Relaxed structures: amorphous SiO2/HfO2 with an oxide layer of 75% Ho and 25% Sc

Each slab has the added oxide between SiO2 below and HfO2 above. Learned potentials melted, quenched and relaxed it. DFT then relaxed only its middle, for up to 12 steps.

A slab (Hf24Ho6O108Sc2Si24), relaxed in r2SCAN:
164
Lattice="10.5 0 0 0 10.5 0 0 0 29" pbc="T T F"
O 4.016 4.548 5.353
O 9.2 5.596 5.425
O 5.059 8.904 5.434
O 1.372 5.433 5.472
O 3.246 7.139 5.532
O 6.581 5.103 5.559
O 7.426 7.683 5.598
O 5.934 2.507 5.717
O 7.062 10.428 5.671
O 8.515 2.015 5.82
O 2.529 9.743 5.811
Si 2.9 5.617 5.94
O 0.161 3.307 5.993
Si 5.436 4.038 6.024
Si 7.759 6.128 6.007
O 0.315 0.647 6.123
Si 0.003 4.905 6.146
Si 3.629 8.592 6.104
Si 6.535 8.962 6.1
Si 7.073 1.446 6.25
Si 9.963 1.967 6.522
Si 1.467 10.311 6.896
O 5.168 4.098 7.639
O 2.956 5.472 7.565
O 7.894 6.068 7.618
O 0.84 8.974 7.614
O 10.377 5.223 7.745
O 3.792 8.636 7.74
O 6.391 8.9 7.739
O 7.075 1.338 7.869
O 2.117 0.875 7.969
O 9.82 1.981 8.143
O 5.305 6.587 8.099
O 4.625 1.343 8.448
Si 4.356 5.309 8.364
Si 5.158 8.145 8.481
Si 9.157 5.873 8.598
O 9.62 7.408 9.023
Si 10.468 8.797 9.016
Si 3.185 1.086 9.164
Si 6.117 1.051 9.181
O 9.595 10.181 9.308
Si 9.504 1.315 9.571
O 8.775 4.882 9.767
O 6.882 10.226 9.803
O 4.04 5.187 9.923
O 8.201 2.239 10.098
O 5.26 8.292 10.062
O 3.14 10.271 10.126
O 2.885 2.29 10.218
O 1.043 8.646 10.226
O 6.314 4.143 10.453
Si 7.892 3.8 10.58
O 5.685 1.622 10.689
O 0.008 1.6 10.821
Si 6.505 9.023 10.845
Si 2.173 9.417 11.088
Si 5.015 4.855 11.183
O 7.593 8.06 11.456
Si 3.19 2.496 11.811
O 4.071 3.821 12.059
O 8.317 4.133 12.083
O 5.498 6.069 12.09
O 2.907 8.433 12.093
O 5.706 9.784 12.088
Si 5.557 0.922 12.154
O 1.274 10.313 12.192
Si 0.572 1.302 12.32
O 4.01 1.279 12.578
O 1.752 2.418 12.586
Ho 7.727 6.35 12.907
O 6.631 1.416 13.244
Sc 4.647 7.834 13.359
O 10.005 1.332 13.535
Ho 1.299 8.209 13.728
Ho 8.266 2.799 13.783
O 9.817 6.995 13.789
O 3.075 7.009 14.175
O 6.277 7.089 14.346
O 7.697 4.695 14.562
O 4.618 9.503 14.606
O 1.133 10.008 15.033
O 0.439 4.923 15.105
Ho 6.44 0.075 15.21
Si 10.146 6.325 15.277
Ho 3.194 0.363 15.423
Ho 2.536 5.514 15.585
Sc 6.28 5.502 15.627
O 8.282 9.452 15.574
O 8.107 1.704 15.683
O 4.534 4.502 15.718
Hf 9.858 0.161 15.778
O 0.949 7.295 15.753
O 5.035 1.575 15.918
O 9.012 6.607 16.398
O 10.249 1.626 17.037
O 2.703 1.745 17.07
Hf 4.511 3.016 17.231
O 3.114 9.524 17.225
O 6.595 4.032 17.309
O 3.121 6.901 17.323
O 6.296 6.859 17.266
O 10.058 9.205 17.301
O 6.242 9.496 17.254
Hf 8.342 2.858 17.409
O 2.674 4.206 17.45
Hf 8.127 8.271 17.439
O 9.969 4.06 17.608
Hf 1.353 8.329 17.619
Hf 4.716 8.101 17.842
Hf 1.156 2.795 17.962
O 7.742 1.506 18.579
O 4.772 1.413 18.701
O 0.984 6.657 18.673
Hf 6.493 5.445 18.941
O 8.247 6.658 18.887
Hf 6.431 0.162 19.022
Hf 2.967 0.342 18.983
Hf 2.957 5.533 18.99
Hf 9.858 5.467 19.025
O 4.657 4.181 19.179
O 7.891 9.218 19.239
O 4.742 6.692 19.28
O 1.619 9.256 19.344
O 1.496 1.566 19.38
O 8.146 4.148 19.41
O 4.678 9.377 19.426
O 1.23 4.256 19.488
O 2.968 0.039 21.079
O 6.471 0.038 21.077
O 9.968 0.038 21.082
O 2.969 5.287 21.068
O 6.471 5.288 21.067
O 9.97 5.287 21.066
O 2.97 2.758 21.266
O 6.467 2.759 21.267
O 9.968 2.759 21.268
O 2.969 8.013 21.271
O 6.468 8.011 21.271
O 9.969 8.012 21.272
Hf 1.219 3.873 21.549
Hf 8.218 3.874 21.549
Hf 4.719 3.872 21.551
Hf 1.219 9.126 21.564
Hf 4.72 9.124 21.561
Hf 8.219 9.126 21.562
Hf 2.969 1.289 22.661
Hf 6.468 1.287 22.66
Hf 9.967 1.291 22.663
Hf 2.969 6.534 22.654
Hf 6.468 6.534 22.654
Hf 9.968 6.533 22.654
O 1.218 5.238 23.024
O 4.72 5.238 23.024
O 8.221 5.239 23.024
O 1.22 10.493 23.039
O 4.723 10.491 23.035
O 8.217 10.492 23.038
O 1.219 2.435 23.078
O 4.717 2.433 23.082
O 8.217 2.434 23.079
O 1.219 7.679 23.083
O 4.717 7.678 23.084
O 8.217 7.679 23.082

A slab (Hf24Ho6O108Sc2Si24), relaxed in r2SCAN:
164
Lattice="10.5 0 0 0 10.5 0 0 0 29" pbc="T T F"
O 6.726 3.791 5.081
O 4.233 2.712 5.151
O 1.91 1.123 5.54
O 9.252 4.657 5.577
O 4.84 5.424 5.745
Si 5.255 3.833 5.766
O 0.233 6.815 5.894
O 0.331 9.541 5.916
Si 3.357 1.663 6.067
Si 7.985 3.82 6.109
O 4.16 0.255 6.295
O 8.288 2.269 6.427
O 8.543 8.26 6.37
Si 10.364 5.351 6.532
Si 10.164 8.204 6.529
Si 1.011 0.326 6.642
O 1.026 4.237 6.675
O 6.202 9.382 6.769
O 4.175 7.852 6.901
Si 4.406 6.244 7.111
Si 4.647 9.438 7.148
O 10.489 1.35 7.347
O 2.946 2.609 7.348
O 5.408 3.419 7.363
Si 7.622 9.087 7.423
O 7.623 4.59 7.499
O 3.037 5.492 7.501
Si 8.918 1.454 7.666
Si 2.288 4.052 7.676
O 8.337 10.475 7.759
O 1.908 10.267 7.866
O 9.9 5.67 8.065
O 10.433 8.205 8.143
O 5.475 5.844 8.319
Si 6.268 4.406 8.352
O 4.267 9.809 8.689
O 7.386 8.302 8.808
O 8.599 2.178 9.063
Si 10.288 6.881 9.07
Si 2.744 9.934 9.176
O 1.997 3.926 9.29
O 6.5 3.772 9.775
O 1.1 6.528 9.931
O 2.423 8.633 10.011
O 2.68 0.726 10.094
O 9.035 7 10.167
Si 8.136 8.427 10.232
Si 7.785 2.861 10.318
O 9.111 9.646 10.595
Si 1.677 3.383 10.771
O 3.749 6.425 10.785
Si 2.308 7.226 10.815
O 0.556 2.238 10.862
O 8.741 3.944 11.119
O 6.991 2.004 11.396
O 3.093 2.712 11.526
O 7.149 8.352 11.521
Si 3.141 1.042 11.578
O 6.208 5.479 11.928
O 4.657 0.709 11.963
O 1.172 4.352 11.975
Si 4.696 6.139 12.137
Ho 8.32 5.97 12.188
Ho 5.313 3.075 12.291
O 1.938 7.514 12.325
Hf 10.006 2.905 12.464
O 2.185 0.315 12.633
Hf 9.021 9.753 12.618
O 9.161 1.216 12.712
Ho 5.569 9.358 12.727
O 9.477 7.755 12.826
O 4.017 4.883 12.889
O 4.778 7.498 12.979
O 9.235 4.462 13.749
O 0.932 2.195 13.914
O 0.152 9.93 13.904
Si 1.288 0.604 13.956
Ho 2.399 3.997 13.957
Ho 0.761 7.655 14.029
O 7.424 9.738 13.955
O 4.496 2.585 14.218
O 0.984 5.519 14.562
Si 9.965 5.162 15.073
O 5.194 9.562 15.082
O 2.216 0.26 15.234
O 9.23 6.611 15.198
Si 6.81 9.784 15.475
Si 4.465 3.024 15.798
O 3.065 3.793 16.016
O 5.764 3.857 16.245
O 0.849 8.131 16.233
O 6.989 0.646 16.284
Hf 3.742 10.276 16.32
O 7.371 8.57 16.403
O 10.101 4.383 16.461
Sc 9.386 7.969 16.605
O 4.385 1.557 16.675
O 0.961 2.461 17.73
O 2.501 9.689 17.867
O 10.02 6.71 17.995
O 5.087 9.728 17.978
Hf 0.875 4.418 18.051
Sc 6.006 4.615 18.056
O 2.059 6.116 18.098
O 4.799 6.233 18.081
O 10.25 9.64 18.097
Hf 6.277 0.959 18.155
Ho 6.346 7.747 18.295
Hf 1.25 7.944 18.276
Hf 1.135 0.754 18.474
O 5.595 2.745 18.614
O 7.523 5.754 18.609
O 7.916 0.567 19.052
O 2.704 4.069 19.264
O 8.112 8.142 19.433
O 2.846 1.039 19.536
Hf 3.536 5.987 19.59
Hf 9.089 6.329 19.729
O 2.818 7.939 19.683
O 10.401 4.716 19.796
Hf 3.914 9.649 19.775
Hf 9.149 9.793 19.835
Hf 4.024 2.7 19.876
O 0.108 0.799 20.116
O 5.271 0.813 20.104
O 5.04 4.576 20.142
O 0.1 7.97 20.113
O 5.325 8.152 20.124
O 1.89 2.738 21.704
O 7.14 2.741 21.703
O 1.888 6.228 21.705
O 7.139 6.231 21.705
O 1.886 9.729 21.701
O 7.136 9.734 21.7
O 4.612 2.731 21.904
O 9.861 2.732 21.898
O 4.61 6.229 21.904
O 9.86 6.231 21.901
O 4.608 9.727 21.898
O 9.859 9.732 21.892
Hf 0.474 0.982 22.183
Hf 5.722 0.979 22.185
Hf 0.477 4.482 22.188
Hf 5.727 4.481 22.191
Hf 0.473 7.981 22.184
Hf 5.722 7.979 22.187
Hf 3.138 2.728 23.291
Hf 8.388 2.73 23.287
Hf 3.136 6.226 23.293
Hf 8.388 6.231 23.29
Hf 3.135 9.725 23.288
Hf 8.387 9.731 23.283
O 1.84 0.982 23.657
O 4.28 0.973 23.71
O 7.091 0.984 23.657
O 9.532 0.979 23.708
O 1.843 4.481 23.666
O 4.286 4.477 23.717
O 7.094 4.484 23.667
O 9.536 4.479 23.711
O 1.839 7.978 23.66
O 4.281 7.978 23.715
O 7.092 7.985 23.658
O 9.532 7.984 23.709

A slab (Hf24Ho6O108Sc2Si24), relaxed in r2SCAN:
164
Lattice="10.5 0 0 0 10.5 0 0 0 30" pbc="T T F"
O 2.177 1.953 5.448
O 4.917 3.121 5.71
O 10.025 1.533 5.867
O 7.594 2.522 5.963
O 1.139 9.95 5.968
O 7.888 10.375 6.095
Si 1.027 1.058 6.227
Si 3.613 2.255 6.221
O 4.228 0.771 6.395
Si 8.544 1.323 6.511
Si 6.32 3.353 6.547
O 7.317 7.693 6.492
O 6.665 4.953 6.555
O 0.892 7.412 6.707
O 9.104 5.886 6.828
O 3.289 8.769 6.846
O 0.946 4.78 7.049
Si 1.653 8.799 7.016
Si 7.544 6.204 7.135
Si 7.343 9.203 7.096
Si 0.102 6.146 7.357
Si 4.272 9.977 7.365
O 3.107 3.1 7.521
O 5.803 9.532 7.487
O 1.308 1.248 7.832
O 6.145 2.661 8.026
Si 2.081 4.221 8.057
O 8.712 1.345 8.156
O 3.034 5.487 8.412
O 8.376 9.32 8.376
O 1.35 9.315 8.557
O 3.615 0.023 8.75
O 7.179 6.339 8.714
Si 2.012 0.276 8.944
O 10.498 6.438 8.937
Si 8.544 0.18 9.28
O 4.851 7.09 9.33
O 1.459 3.59 9.396
Si 5.645 3.032 9.585
O 4.885 4.426 9.587
Si 3.962 5.76 9.69
Si 6.342 6.988 9.908
O 7.149 0.389 10.104
O 9.842 0.225 10.264
O 4.678 1.977 10.417
O 2.17 0.768 10.466
O 6.954 3.295 10.524
O 8.876 5.052 10.489
Si 10.146 6.085 10.509
O 6.735 8.396 10.585
Si 1.322 3.678 11.009
Si 6.285 9.876 11.025
O 4.68 10.011 11.009
Si 3.718 0.844 11.081
O 6.497 5.932 11.124
O 3.406 6.068 11.138
Si 7.512 4.649 11.21
O 0.759 5.179 11.293
O 0.192 2.553 11.384
O 9.889 7.391 11.395
Si 10.209 1.066 11.635
O 2.622 3.341 11.853
O 8.806 1.207 12.384
O 6.711 10.098 12.582
O 0.588 0.117 12.669
O 3.227 0.738 12.689
O 7.593 4.495 12.831
O 2.005 8.578 12.886
Ho 3.673 7.065 12.963
Ho 10.127 8.265 13.28
Si 2.082 10.158 13.265
Si 7.869 0.457 13.425
Ho 3.147 3.277 13.905
Si 7.223 5.643 13.902
O 5.766 6.425 13.853
O 8.328 6.873 13.929
O 4.614 8.85 14.029
O 8.55 9.649 14.128
O 7.198 1.612 14.279
O 3.071 5.466 14.253
Sc 6.614 8.49 14.353
O 2.093 10.192 14.895
O 5.054 3.644 14.958
O 1.574 2.701 15.127
O 7.196 5.095 15.434
O 0.265 7.579 15.369
O 3.957 1.181 15.721
Hf 5.858 1.951 15.665
O 6.141 10.128 15.672
Hf 4.062 9.553 15.827
Hf 5.029 5.578 15.925
Ho 1.872 5.992 16.009
O 3.923 7.327 16.129
Ho 8.854 6.346 16.216
O 6.873 7.678 16.177
Hf 1.805 1.398 16.502
O 0.105 5.033 16.808
O 0.068 0.206 16.857
O 3.312 4.612 16.858
Hf 0.491 8.797 17.043
O 6.768 2.734 17.165
Hf 7.022 9.328 17.424
O 2.492 9.883 17.374
O 9.1 8.141 17.523
O 0.37 2.361 17.827
O 1.614 7.252 17.804
O 5.505 5.32 17.901
O 5.085 10.034 17.856
O 8.173 0.199 18.228
O 2.985 1.895 18.189
O 8.487 5.299 18.24
Hf 10.33 4.177 18.568
Hf 3.53 3.957 18.705
Hf 6.918 3.971 18.672
Hf 9.868 0.871 18.757
Hf 3.598 0.061 18.971
O 6.671 8.334 19.09
O 8.77 2.746 19.218
O 0.439 9.23 19.22
O 5.186 2.952 19.313
O 1.673 3.896 19.399
Ho 8.536 7.197 19.482
Sc 5.127 7.169 19.6
Hf 1.68 7.683 19.71
O 3.442 8.66 19.752
O 3.433 5.92 19.869
O 0.038 6.13 19.909
O 6.769 5.973 20.003
O 3.453 0.961 20.936
O 10.353 1.127 20.925
O 6.98 3.694 20.855
O 10.364 3.663 20.98
O 3.453 3.543 21.066
O 6.931 1.246 21.179
Hf 1.637 2.764 21.325
Hf 5.271 2.646 21.366
Hf 8.631 2.634 21.379
O 1.654 7.075 21.712
O 5.156 7.074 21.706
O 8.669 7.07 21.711
Hf 3.426 5.54 21.909
Hf 6.931 5.538 21.908
Hf 10.426 5.537 21.91
O 8.675 4.548 22.416
O 1.675 4.551 22.407
O 5.176 4.554 22.406
O 1.659 9.645 22.388
O 5.165 9.646 22.377
O 8.659 9.641 22.391
Hf 3.406 0.246 22.926
Hf 6.907 0.245 22.937
Hf 10.405 0.243 22.936
O 1.665 1.581 23.091
O 5.163 1.581 23.093
O 8.666 1.577 23.109
Hf 1.662 7.977 23.517
Hf 5.163 7.982 23.512
Hf 8.665 7.974 23.519
O 3.416 6.727 23.649
O 6.916 6.729 23.646
O 10.416 6.723 23.655
O 3.418 9.168 24.229
O 6.905 9.166 24.237
O 10.411 9.164 24.237

A slab (Hf24Ho6O108Sc2Si24), relaxed in r2SCAN:
164
Lattice="10.5 0 0 0 10.5 0 0 0 29" pbc="T T F"
O 4.544 0.043 5.339
O 7.251 0.693 5.255
O 0.292 7.362 5.286
O 1.915 9.595 5.411
O 9.718 9.804 5.371
O 3.735 7.748 5.48
O 5.562 2.706 5.729
O 0.119 4.393 5.704
Si 5.759 1.071 5.892
Si 0.486 8.895 5.856
Si 3.477 9.357 5.861
Si 8.717 0.44 5.987
O 9.642 1.796 5.986
O 4.323 5.068 5.986
Si 0.344 5.976 6.183
Si 3.5 6.407 6.442
Si 5.507 4.121 6.601
Si 10.071 3.192 6.698
O 6.832 5.11 6.732
O 1.92 6.02 6.66
O 9.479 6.137 7.112
O 5.866 0.78 7.489
O 8.721 3.647 7.463
O 0.529 8.757 7.49
O 3.595 9.379 7.489
O 8.28 10.356 7.459
Si 8.234 5.179 7.6
O 0.654 3.058 7.914
O 4.152 6.838 7.869
O 6.113 8.684 7.875
O 5.189 3.599 8.109
Si 6.819 10.139 8.142
Si 4.563 8.34 8.293
O 0.574 0.648 8.486
Si 0.458 9.596 8.862
O 7.979 5.692 9.12
Si 0.497 2.049 9.175
Si 4.303 3.95 9.423
O 2.879 4.632 9.516
O 1.796 9.219 9.68
O 9.719 9.273 9.834
O 6.924 10.414 9.751
O 4.295 8.463 9.874
O 9.598 2.048 9.978
O 4.195 2.449 10.143
O 5.347 4.815 10.344
O 1.568 2.233 10.355
Si 8.642 5.763 10.593
Si 2.881 8.552 10.636
O 9.723 4.497 10.746
O 7.472 3.175 10.835
O 9.596 6.981 10.994
Si 9.047 2.994 11.14
Si 2.964 2.379 11.172
Ho 1.503 5.198 11.183
O 2.352 7.163 11.248
Si 9.435 8.619 11.309
Si 6.435 4.296 11.378
Si 6.932 10.242 11.395
O 7.87 8.907 11.63
O 7.458 5.553 11.698
O 5.391 9.961 11.842
O 2.985 9.354 12.044
O 2.747 3.689 12.125
O 3.175 1.195 12.317
O 7.454 0.858 12.437
O 10.472 8.933 12.477
O 9.584 2.732 12.62
O 5.711 3.651 12.664
Si 4.181 10.36 12.841
O 1.155 5.965 13.193
Ho 1.689 7.988 13.347
O 4.936 1.159 13.857
Sc 3.034 2.561 13.968
O 5.84 5.932 14.057
O 4.186 9.342 14.069
Si 10.011 2.97 14.183
Si 5.474 4.351 14.159
Sc 7.315 1.764 14.279
O 1.123 3.062 14.349
O 9.55 4.448 14.639
O 3.969 4.145 14.67
O 6.73 3.681 14.949
Ho 4.719 7.468 15.125
O 9.255 1.894 15.151
Ho 7.902 5.796 15.193
Ho 1.039 5.287 15.25
O 2.531 7.124 15.319
O 9.85 6.832 15.633
Hf 4.574 0.211 15.677
O 3.022 1.464 15.689
O 6.372 1.105 15.895
O 6.756 7.629 15.888
O 4.491 8.94 16.956
O 1.056 3.418 17.209
O 8.071 3.33 17.432
O 4.62 3.387 17.426
O 8.001 5.938 17.428
O 1.077 5.976 17.447
O 4.714 6.28 17.436
O 1.057 0.918 17.53
O 8.176 0.846 17.581
O 4.529 0.928 17.636
Hf 9.8 2.119 17.591
Hf 9.852 7.162 17.572
Hf 2.775 2.217 17.668
Ho 2.718 7.434 17.658
Hf 6.355 2.22 17.751
Hf 6.471 7.421 17.845
O 0.695 8.599 17.901
O 8.412 8.383 18.291
Hf 4.586 4.799 18.944
Hf 8.088 4.642 19.039
Hf 1.083 4.661 19.013
Hf 4.516 10.013 19.043
O 6.169 8.952 19.126
Hf 7.967 10.139 19.086
Hf 1.179 10.15 19.054
O 9.874 3.439 19.182
O 2.817 3.621 19.16
O 2.88 8.934 19.216
O 6.321 3.635 19.268
O 9.824 6.068 19.422
O 9.839 0.634 19.466
O 6.33 0.947 19.457
O 2.796 0.965 19.46
O 2.837 6.098 19.461
O 6.39 6.13 19.489
O 1.083 4.955 21.15
O 4.583 4.953 21.148
O 1.085 10.206 21.147
O 4.581 10.202 21.148
O 8.08 10.205 21.145
O 8.08 4.956 21.151
O 1.083 2.232 21.343
O 4.582 2.229 21.343
O 8.082 2.232 21.342
O 1.081 7.481 21.341
O 4.582 7.478 21.342
O 8.081 7.48 21.342
Hf 2.831 1.115 21.634
Hf 6.331 1.115 21.633
Hf 9.832 1.118 21.629
Hf 2.831 6.364 21.631
Hf 6.331 6.364 21.633
Hf 9.831 6.366 21.634
Hf 1.083 3.701 22.733
Hf 4.583 3.7 22.731
Hf 8.082 3.7 22.733
Hf 4.582 8.948 22.732
Hf 1.083 8.951 22.73
Hf 8.082 8.951 22.729
O 2.833 4.992 23.104
O 6.329 4.991 23.105
O 9.832 4.994 23.106
O 2.831 10.241 23.105
O 6.332 10.242 23.104
O 9.831 10.244 23.099
O 2.832 2.551 23.16
O 6.333 2.551 23.159
O 9.832 2.553 23.157
O 2.831 7.8 23.156
O 6.332 7.801 23.158
O 9.832 7.804 23.157

A slab (Hf24Ho6O108Sc2Si24), relaxed in r2SCAN:
164
Lattice="10.5 0 0 0 10.5 0 0 0 29" pbc="T T F"
O 6.674 5.241 5.28
O 9.338 4.465 5.421
O 5.724 2.921 5.524
O 8.583 6.984 5.51
O 5.652 0.36 5.654
O 3.814 4.537 5.735
O 7.84 9.416 5.748
O 0.932 2.723 5.797
O 0.122 8.522 5.752
Si 8.158 5.497 5.91
O 5.369 8.294 5.9
O 1.144 0.239 5.995
Si 5.435 4.437 5.979
O 3.397 1.702 6.087
O 3.029 6.829 6.116
Si 9.041 8.372 6.166
Si 5.002 1.686 6.27
Si 6.322 9.556 6.314
Si 0.051 3.935 6.374
Si 1.845 1.586 6.497
O 1.177 5.092 6.597
O 2.973 9.179 6.641
Si 1.333 9.261 6.598
Si 2.759 5.348 6.698
Si 4.019 7.942 6.732
O 5.596 4.886 7.541
O 8.157 5.403 7.537
O 5.412 1.902 7.815
O 9.838 3.473 7.769
O 8.956 8.503 7.788
O 6.14 9.698 7.932
O 1.737 1.59 8.117
O 4.577 7.365 8.168
O 0.969 8.95 8.155
O 3.217 5.222 8.28
Si 8.679 4.283 8.587
Si 4.744 5.787 8.594
O 9.903 0.354 8.85
Si 9.995 9.21 8.8
O 7.448 3.324 9.046
Si 6.211 2.297 9.165
Si 0.717 1.239 9.34
Si 5.835 10.048 9.493
O 6.702 0.891 9.813
O 9.394 4.894 9.883
O 4.289 10.395 9.904
O 5.055 5.575 10.124
O 0.333 2.518 10.196
O 5.109 2.929 10.158
O 9.919 8.691 10.318
O 1.739 0.457 10.428
O 6.317 8.832 10.431
O 7.65 6.551 10.631
Si 4.559 4.23 10.921
Si 3.165 10.494 11.091
O 3.015 4.173 11.217
Si 8.857 5.604 11.213
Si 6.992 7.791 11.427
Sc 1.686 2.745 11.569
O 9.972 6.611 11.864
Si 9.78 8.248 11.881
O 3.168 9.225 12.026
O 3.335 1.372 12.109
O 5.519 4.386 12.251
O 8.187 8.47 12.304
O 8.385 4.644 12.417
O 5.923 7.13 12.462
O 0.184 8.951 12.985
Si 5.603 5.714 13.185
O 0.789 2.791 13.258
O 8.856 1.5 13.393
O 5.573 1.416 13.557
Si 4.001 1.798 13.578
Ho 7.245 2.836 13.628
O 3.717 3.353 13.924
Ho 3.241 8.212 13.878
O 4.244 6.1 13.995
Si 10.072 2.241 14.158
O 6.628 5.266 14.331
Sc 8.754 5.442 14.355
O 10.234 6.671 14.744
O 5.027 8.874 14.731
O 9.262 3.563 14.818
O 3.438 1.03 14.875
Ho 10.458 9.33 15.061
O 0.229 1.187 15.268
O 2.024 9.251 15.341
Hf 3.408 4.686 15.365
Ho 5.513 0.302 15.626
O 2.548 6.556 15.712
O 6.978 2.16 15.761
O 1.622 4.068 15.931
Ho 6.037 7.426 15.97
O 7.967 6.131 16.157
Hf 0.786 6.003 16.254
O 7.165 9.253 16.321
Ho 2.02 1.712 16.471
O 4.267 4.1 17.025
O 0.428 8.02 16.977
O 3.958 0.336 17.335
O 4.282 8.034 17.276
Hf 2.429 8.946 17.343
Hf 7.918 2.385 17.438
O 9.145 0.694 17.621
O 9.23 4.045 17.577
O 1.338 0.079 17.799
Hf 7.931 5.681 18.035
Hf 7.881 9.552 18.147
O 6.653 0.95 18.174
O 6.042 6.325 18.193
O 8.561 7.648 18.184
O 0.78 5.693 18.284
O 6.821 3.834 18.46
O 1.153 2.512 18.57
Hf 4.915 4.196 18.908
O 1.885 8.002 19.003
Hf 4.938 0.498 19.092
Hf 0.023 0.804 19.119
Hf 0.012 4.026 19.146
Hf 10.492 7.527 19.077
Hf 4.784 7.642 19.166
O 6.251 9.147 19.176
O 4.229 2.389 19.545
O 9.545 9.476 19.594
O 9.25 2.379 19.654
O 3.952 5.816 19.663
O 9.238 5.773 19.705
O 3.817 9.422 19.69
O 5.223 0.608 21.29
O 10.474 0.617 21.294
O 5.217 4.112 21.285
O 10.468 4.126 21.291
O 5.224 7.607 21.293
O 10.476 7.631 21.301
O 2.693 0.615 21.486
O 7.943 0.616 21.49
O 2.688 4.115 21.477
O 7.94 4.121 21.484
O 2.694 7.618 21.489
O 7.946 7.62 21.497
Hf 3.804 2.366 21.767
Hf 9.053 2.37 21.771
Hf 3.808 5.864 21.768
Hf 9.058 5.87 21.78
Hf 3.809 9.365 21.773
Hf 9.062 9.37 21.785
Hf 1.22 0.619 22.879
Hf 6.47 0.613 22.878
Hf 1.22 4.118 22.874
Hf 6.466 4.114 22.873
Hf 1.226 7.62 22.884
Hf 6.471 7.612 22.881
O 5.169 2.365 23.243
O 10.42 2.377 23.245
O 5.173 5.857 23.246
O 2.364 2.369 23.296
O 7.611 2.366 23.296
O 2.37 5.864 23.295
O 7.616 5.863 23.305
O 10.427 5.874 23.254
O 2.369 9.37 23.302
O 5.174 9.361 23.251
O 7.615 9.366 23.307
O 10.425 9.378 23.265

A slab (Hf24Ho6O108Sc2Si24), relaxed in r2SCAN:
164
Lattice="10.5 0 0 0 10.5 0 0 0 29" pbc="T T F"
O 9.456 5.36 5.297
O 6.75 5.894 5.318
O 4.896 7.964 5.293
O 4.37 0.25 5.593
O 0.571 7.324 5.593
O 1.628 4.806 5.679
O 2.514 9.02 5.694
O 4.18 5.397 5.751
Si 5.356 6.507 5.912
O 3.513 2.834 6.038
Si 0.357 5.767 6.032
Si 4.083 9.208 6.017
O 0.042 10.028 6.047
O 6.089 2.103 6.06
Si 8.049 5.33 6.123
Si 1.043 8.726 6.253
Si 4.574 1.642 6.411
Si 3.06 4.377 6.352
O 7.927 3.803 6.632
O 8.487 1.21 6.829
Si 7.349 2.369 7.04
Si 9.803 0.37 7.251
O 8.207 6.273 7.444
O 5.62 6.753 7.494
O 4.476 9.098 7.598
O 0.142 5.611 7.653
O 1.114 8.47 7.846
O 4.504 1.344 8.016
O 0.369 1.413 7.956
O 2.906 4.525 7.975
Si 4.758 7.742 8.432
O 9.441 9.755 8.38
O 6.78 2.412 8.576
Si 9.351 6.058 8.558
O 3.315 7.041 8.598
Si 0.017 8.71 9.004
Si 5.548 1.572 9.217
Si 3.232 5.538 9.233
O 9.692 7.38 9.42
Si 0.596 1.97 9.451
O 8.992 4.805 9.539
O 0.766 3.562 9.716
O 5.455 8.007 9.839
O 6.041 0.211 9.861
O 1.834 1.08 9.945
O 4.678 5.195 9.96
O 0.725 9.252 10.336
O 9.657 1.997 10.388
O 4.835 2.432 10.375
Si 9.807 3.752 10.5
O 2.188 5.692 10.506
Si 1.773 10.337 10.972
Sc 5.46 9.425 11.093
Si 5.215 5.568 11.475
O 3.286 9.964 11.457
O 6.691 6.041 11.821
Si 4.434 2.643 11.895
O 9.548 4.221 11.988
Si 2.503 6.319 11.984
O 4.114 6.68 12.016
O 0.884 0.349 12.256
O 2.926 2.447 12.314
O 5.002 4.127 12.344
O 7.261 9.922 12.265
Hf 9.25 0.067 12.374
O 1.593 7.572 12.423
O 5.221 1.62 13.006
Ho 8.357 5.582 13.111
O 2.326 5.239 13.194
Ho 2.898 0.621 13.444
O 9.668 9.014 13.35
O 8.559 1.352 13.72
Ho 6.413 0.147 14.123
O 7.467 3.875 14.17
Hf 0.727 7.993 14.157
O 10.132 6.19 14.321
Ho 5.204 3.392 14.682
Si 2.868 5.483 14.71
O 4.745 9.467 14.661
O 1.811 9.648 14.688
Si 8.204 2.559 14.804
O 4.499 5.499 14.758
O 3.487 1.609 15.333
O 2.371 6.931 15.296
O 7.257 7.184 15.257
O 6.865 1.87 15.555
O 2.256 4.241 15.567
O 9.473 2.906 15.704
Ho 5.099 7.436 15.745
O 9.774 8.14 16.047
Ho 0.039 4.911 16.055
Sc 3.085 10.162 16.226
Si 8.296 7.387 16.493
O 4.817 3.451 16.814
O 9.893 0.224 16.943
Hf 2.771 2.734 17.022
O 8.725 5.963 17.165
O 1.464 8.959 17.226
Si 10.343 9.202 17.163
O 4.107 8.738 17.291
O 2.054 0.898 17.496
O 0.786 3.266 17.507
O 4.352 6.209 17.538
O 7.695 8.494 17.498
O 1.16 5.93 17.663
O 4.877 0.759 17.793
Hf 6.216 2.264 17.764
O 7.966 3.457 17.756
Hf 9.544 2.128 17.951
Hf 2.67 7.265 18.003
O 7.725 0.982 18.416
O 2.961 3.687 18.819
O 10.051 8.88 18.754
Hf 4.674 4.907 19.136
Hf 8.291 5.018 19.135
Hf 8.132 9.707 19.132
Hf 1.07 4.64 19.224
Hf 4.477 9.855 19.159
Hf 1.362 10.297 19.179
O 5.833 3.273 19.355
O 9.808 3.56 19.442
O 2.738 8.731 19.446
O 10.121 0.898 19.589
O 6.486 5.927 19.582
O 6.301 9.301 19.593
O 9.923 6.049 19.704
O 2.882 6.074 19.679
O 3.007 0.774 19.778
O 1.177 4.941 21.304
O 4.684 4.942 21.306
O 8.178 4.938 21.308
O 1.177 10.191 21.304
O 4.687 10.191 21.305
O 8.178 10.189 21.308
O 1.177 2.214 21.497
O 4.679 2.216 21.498
O 8.176 2.214 21.504
O 1.179 7.465 21.496
O 4.681 7.466 21.5
O 8.18 7.464 21.502
Hf 2.929 1.102 21.788
Hf 6.428 1.098 21.793
Hf 9.927 1.099 21.791
Hf 6.43 6.349 21.792
Hf 2.93 6.351 21.788
Hf 9.928 6.35 21.79
Hf 1.178 3.685 22.886
Hf 4.679 3.685 22.888
Hf 8.178 3.685 22.891
Hf 1.181 8.935 22.886
Hf 4.683 8.935 22.889
Hf 8.181 8.934 22.891
O 2.927 2.537 23.312
O 6.426 2.535 23.318
O 9.929 2.537 23.315
O 2.928 4.978 23.258
O 6.428 4.975 23.265
O 9.927 4.977 23.262
O 2.93 7.787 23.313
O 6.43 7.784 23.317
O 9.932 7.787 23.314
O 2.93 10.228 23.256
O 6.429 10.225 23.267
O 9.929 10.227 23.263
